Relaxed structures: P42/ncm AuBr(001) on Fd-3m Si(110)

6 cells of AuBr(001) on 5 of Si(110), with [120] along [1-11]; the film is strained by +2.6% and −3.2% in the plane and +0.7% along its normal. The learned potential PET-MAD placed the film on the substrate, for up to three pairs of terminations. DFT then relaxed up to 6 Å on each side of the interface, with the rest of the substrate held and the rest of the film rigid, and the same atoms of each slab alone.

The interface (36 Au, 36 Br, 10 H and 120 Si atoms), relaxed in r2SCAN+rVV10:
202
Lattice="-7.6806 5.431 0 -3.8403 -10.862 0 0 0 56" pbc="T T F"
H -3.832 -8.639 7.111
H -9.589 -6.282 7.111
H -5.749 -6.282 7.111
H -7.672 -3.208 7.111
H -3.832 -3.208 7.111
H -9.589 -0.851 7.111
H -5.749 -0.851 7.111
H -1.909 -0.851 7.111
H -7.672 2.223 7.111
H -3.832 2.223 7.111
Si -3.832 -9.507 8.327
Si -9.593 -5.411 8.326
Si -5.753 -5.411 8.326
Si -1.913 -5.411 8.326
Si -7.672 -4.076 8.327
Si -3.832 -4.076 8.327
Si -5.753 0.02 8.326
Si -1.913 0.02 8.326
Si -7.672 1.355 8.327
Si -3.832 1.355 8.327
Si -7.675 -8.139 10.227
Si -3.834 -8.139 10.227
Si -9.594 -6.785 10.225
Si -5.754 -6.785 10.225
Si -7.675 -2.708 10.227
Si -3.834 -2.708 10.227
Si -9.594 -1.354 10.225
Si -5.754 -1.354 10.225
Si -1.913 -1.354 10.225
Si -7.675 2.723 10.227
Si -3.836 -9.503 12.139
Si -9.598 -5.427 12.141
Si -5.758 -5.427 12.141
Si -1.918 -5.427 12.141
Si -7.677 -4.072 12.139
Si -3.836 -4.072 12.139
Si -5.758 0.004 12.141
Si -1.918 0.004 12.141
Si -7.677 1.359 12.139
Si -3.836 1.359 12.139
Si -3.84 -8.147 14.054
Si -5.76 -6.789 14.054
Si -7.681 -2.716 14.054
Si -3.84 -2.716 14.054
Si -9.601 -1.358 14.054
Si -5.76 -1.358 14.054
Si -1.92 -1.358 14.054
Si -7.681 2.716 14.054
Si -3.84 2.716 14.054
Si -5.76 4.073 14.054
Si -3.84 -9.504 15.974
Si -9.601 -5.431 15.974
Si -5.76 -5.431 15.974
Si -1.92 -5.431 15.974
Si -7.681 -4.073 15.974
Si -3.84 -4.073 15.974
Si -5.76 0 15.974
Si -1.92 0 15.974
Si -7.681 1.358 15.974
Si -3.84 1.358 15.974
Si -3.84 -8.147 17.894
Si -5.76 -6.789 17.894
Si -7.681 -2.716 17.894
Si -3.84 -2.716 17.894
Si -9.601 -1.358 17.894
Si -5.76 -1.358 17.894
Si -1.92 -1.358 17.894
Si -7.681 2.716 17.894
Si -3.84 2.715 17.894
Si -5.76 4.073 17.894
Si -3.84 -9.504 19.814
Si -9.601 -5.431 19.814
Si -5.76 -5.431 19.814
Si -1.92 -5.431 19.814
Si -7.681 -4.073 19.814
Si -3.84 -4.073 19.814
Si -5.76 0 19.814
Si -1.92 0 19.814
Si -7.681 1.358 19.814
Si -3.84 1.358 19.814
Si -3.84 -8.147 21.734
Si -5.76 -6.789 21.734
Si -7.681 -2.716 21.734
Si -3.84 -2.716 21.734
Si -9.601 -1.358 21.734
Si -5.76 -1.358 21.734
Si -1.92 -1.358 21.734
Si -7.681 2.716 21.734
Si -3.84 2.715 21.734
Si -5.76 4.073 21.734
Si -3.84 -9.504 23.655
Si -9.601 -5.431 23.655
Si -5.76 -5.431 23.655
Si -1.92 -5.431 23.655
Si -7.681 -4.073 23.655
Si -3.84 -4.073 23.655
Si -5.76 0 23.655
Si -1.92 0 23.655
Si -7.681 1.358 23.655
Si -3.84 1.358 23.655
Si -3.851 -8.124 25.562
Si -9.598 -6.787 25.552
Si -5.777 -6.772 25.592
Si -7.655 -2.752 25.612
Si -3.848 -2.744 25.599
Si -9.575 -1.389 25.555
Si -5.753 -1.357 25.598
Si -1.936 -1.362 25.588
Si -7.685 2.726 25.574
Si -3.838 2.714 25.582
Si -9.569 0.043 27.432
Si -3.836 -9.518 27.478
Si -9.586 -5.43 27.46
Si -3.864 -4.136 27.505
Si -1.937 0.045 27.524
Si -5.777 0.088 27.511
Si -7.698 1.435 27.529
Si -5.755 -5.514 27.582
Si -7.667 -4.057 27.592
Si -3.845 1.412 27.554
Si -1.833 -1.787 28.936
Si -5.804 -1.732 28.918
Si -3.974 -7.775 29.03
Si -9.443 -1.663 28.991
Si -5.907 3.987 29.29
Si -7.62 -7.931 29.374
Si -3.84 -2.83 29.454
Si -7.633 -2.935 29.734
Si -7.669 2.465 29.657
Si -5.781 -6.492 29.775
Br -10.033 -5.318 30.92
Br -3.77 1.566 31.295
Br -7.264 -0.051 32.325
Br -3.132 -7.82 32.386
Br -5.287 -4.219 32.454
Br -2.068 -1.644 32.494
Au -8.209 -7.44 33.076
Au -6.752 4.144 33.994
Au -5.759 -5.94 34.14
Au -4.918 -2.569 34.234
Au -7.648 -1.614 34.209
Au -6.817 1.335 34.333
Au -3.317 -9.31 34.417
Au -2.856 -6.365 34.363
Au -2.066 -3.321 34.369
Au -8.436 -5.21 34.498
Au -1.571 -0.423 34.606
Au -3.852 1.389 35.127
Br -6.239 -7.497 35.951
Br -8.008 -3.211 36.034
Br -4.423 -0.948 36.002
Br -2.445 -4.868 36.262
Br -6.438 2.378 36.493
Br -4.218 -10.347 36.56
Br -3.397 -7.679 38.655
Br -9.157 -5.868 38.655
Br -5.317 -4.058 38.655
Br -1.476 -2.248 38.655
Br -7.237 -0.437 38.655
Br -3.397 1.373 38.655
Au -4.833 -7.22 40.624
Au -7.713 -6.314 40.62
Au -10.593 -5.41 40.624
Au -3.873 -4.504 40.62
Au -6.753 -3.599 40.624
Au -9.633 -2.694 40.62
Au -2.913 -1.789 40.624
Au -5.793 -0.883 40.62
Au -8.673 0.021 40.624
Au -1.953 0.927 40.62
Au -4.833 1.832 40.624
Au -7.713 2.737 40.62
Br -4.356 -10.386 42.589
Br -6.276 -6.765 42.589
Br -2.436 -4.955 42.589
Br -8.196 -3.145 42.589
Br -4.356 -1.334 42.589
Br -6.276 2.286 42.589
Br -3.396 -7.673 44.907
Br -9.157 -5.863 44.907
Br -5.317 -4.052 44.907
Br -1.476 -2.242 44.907
Br -7.237 -0.432 44.907
Br -3.397 1.379 44.907
Au -3.875 -9.039 46.922
Au -6.753 -8.125 46.921
Au -2.913 -6.315 46.921
Au -5.795 -5.418 46.922
Au -8.673 -4.505 46.921
Au -1.955 -3.608 46.922
Au -4.833 -2.694 46.921
Au -7.715 -1.797 46.922
Au -0.993 -0.884 46.921
Au -3.875 0.013 46.922
Au -6.753 0.926 46.921
Au -5.795 3.634 46.922
Br -4.353 -10.392 48.95
Br -6.273 -6.771 48.95
Br -2.433 -4.961 48.95
Br -8.194 -3.151 48.95
Br -4.353 -1.34 48.95
Br -6.273 2.281 48.95

The strained slab of P42/ncm AuBr(001) alone (36 Au and 36 Br atoms), relaxed in r2SCAN+rVV10:
72
Lattice="-7.6806 5.431 0 -3.8403 -10.862 0 0 0 30.24" pbc="T T F"
Br -3.469 -7.532 6.806
Br -9.231 -5.722 6.805
Br -5.39 -3.91 6.805
Br -1.548 -2.102 6.806
Br -7.311 -0.29 6.805
Br -3.469 1.521 6.806
Au -3.946 -8.887 8.827
Au -6.829 -7.987 8.826
Au -2.989 -6.178 8.826
Au -5.866 -5.265 8.826
Au -8.75 -4.368 8.825
Au -2.026 -3.456 8.827
Au -4.909 -2.557 8.826
Au -7.787 -1.646 8.826
Au -1.069 -0.747 8.826
Au -3.946 0.165 8.826
Au -6.829 1.063 8.826
Au -5.866 3.785 8.825
Br -4.425 -10.249 10.836
Br -6.347 -6.626 10.835
Br -2.506 -4.818 10.836
Br -8.268 -3.007 10.835
Br -4.427 -1.196 10.836
Br -6.347 2.424 10.835
Br -3.464 -7.532 13.145
Br -9.225 -5.722 13.145
Br -5.384 -3.911 13.145
Br -1.544 -2.101 13.145
Br -7.304 -0.291 13.145
Br -3.464 1.52 13.145
Au -4.9 -7.073 15.114
Au -7.781 -6.168 15.11
Au -10.661 -5.263 15.114
Au -3.94 -4.358 15.11
Au -6.82 -3.453 15.114
Au -9.701 -2.547 15.11
Au -2.98 -1.642 15.114
Au -5.861 -0.737 15.11
Au -8.741 0.168 15.114
Au -2.02 1.073 15.11
Au -4.9 1.978 15.114
Au -7.781 2.884 15.11
Br -4.423 -10.239 17.079
Br -6.344 -6.619 17.079
Br -2.503 -4.808 17.079
Br -8.264 -2.998 17.079
Br -4.423 -1.188 17.079
Br -6.344 2.433 17.079
Br -3.464 -7.527 19.397
Br -9.224 -5.716 19.397
Br -5.384 -3.906 19.397
Br -1.544 -2.095 19.397
Br -7.304 -0.285 19.397
Br -3.464 1.525 19.397
Au -3.942 -8.892 21.412
Au -6.82 -7.979 21.411
Au -2.98 -6.168 21.411
Au -5.862 -5.271 21.412
Au -8.741 -4.358 21.411
Au -2.022 -3.461 21.412
Au -4.9 -2.548 21.411
Au -7.782 -1.651 21.412
Au -1.06 -0.737 21.411
Au -3.942 0.16 21.412
Au -6.82 1.073 21.411
Au -5.862 3.78 21.412
Br -4.421 -10.245 23.441
Br -6.341 -6.625 23.441
Br -2.501 -4.814 23.441
Br -8.261 -3.004 23.441
Br -4.421 -1.194 23.441
Br -6.341 2.427 23.441
